Relaxed crystal structures

Mg3Rh4B2 (P2/m), relaxed in r2SCAN:
{"group": "P2/m", "cell": {"a": 6.417, "b": 2.918, "c": 6.692, "beta": 111.1}, "sites": [["Mg", "1a", 0, 0, 0], ["Mg", "2m", 0.2722, 0, 0.4701], ["Rh", "2n", 0.1169, 0.5, 0.7226], ["Rh", "2n", 0.4086, 0.5, 0.1626], ["B", "2m", 0.3528, 0, 0.894]]}

LaMgRh (Pnma), relaxed in r2SCAN:
{"group": "Pnma", "cell": {"a": 7.669, "b": 4.172, "c": 16.936}, "sites": [["La", "4c", 0.0485, 0.25, 0.2196], ["La", "4c", 0.167, 0.25, 0.4387], ["Mg", "4c", 0.1335, 0.25, 0.6479], ["Mg", "4c", 0.4946, 0.25, 0.5633], ["Rh", "4c", 0.2439, 0.25, 0.0616], ["Rh", "4c", 0.2552, 0.25, 0.8138]]}

Mg8Rh4B (Fd-3m), relaxed in r2SCAN:
{"group": "Fd-3m", "origin": 2, "cell": {"a": 12.148}, "sites": [["Mg", "16c", 0, 0, 0], ["Mg", "48f", 0.4241, 0.125, 0.125], ["Rh", "32e", 0.2205, 0.2205, 0.2205], ["B", "8a", 0.125, 0.125, 0.125]]}

CeMgRh (P-62m), relaxed in r2SCAN:
{"group": "P-62m", "cell": {"a": 7.433, "c": 4.08}, "sites": [["Ce", "3f", 0.418, 0, 0], ["Mg", "3g", 0.764, 0, 0.5], ["Rh", "1a", 0, 0, 0], ["Rh", "2d", "1/3", "2/3", 0.5]]}
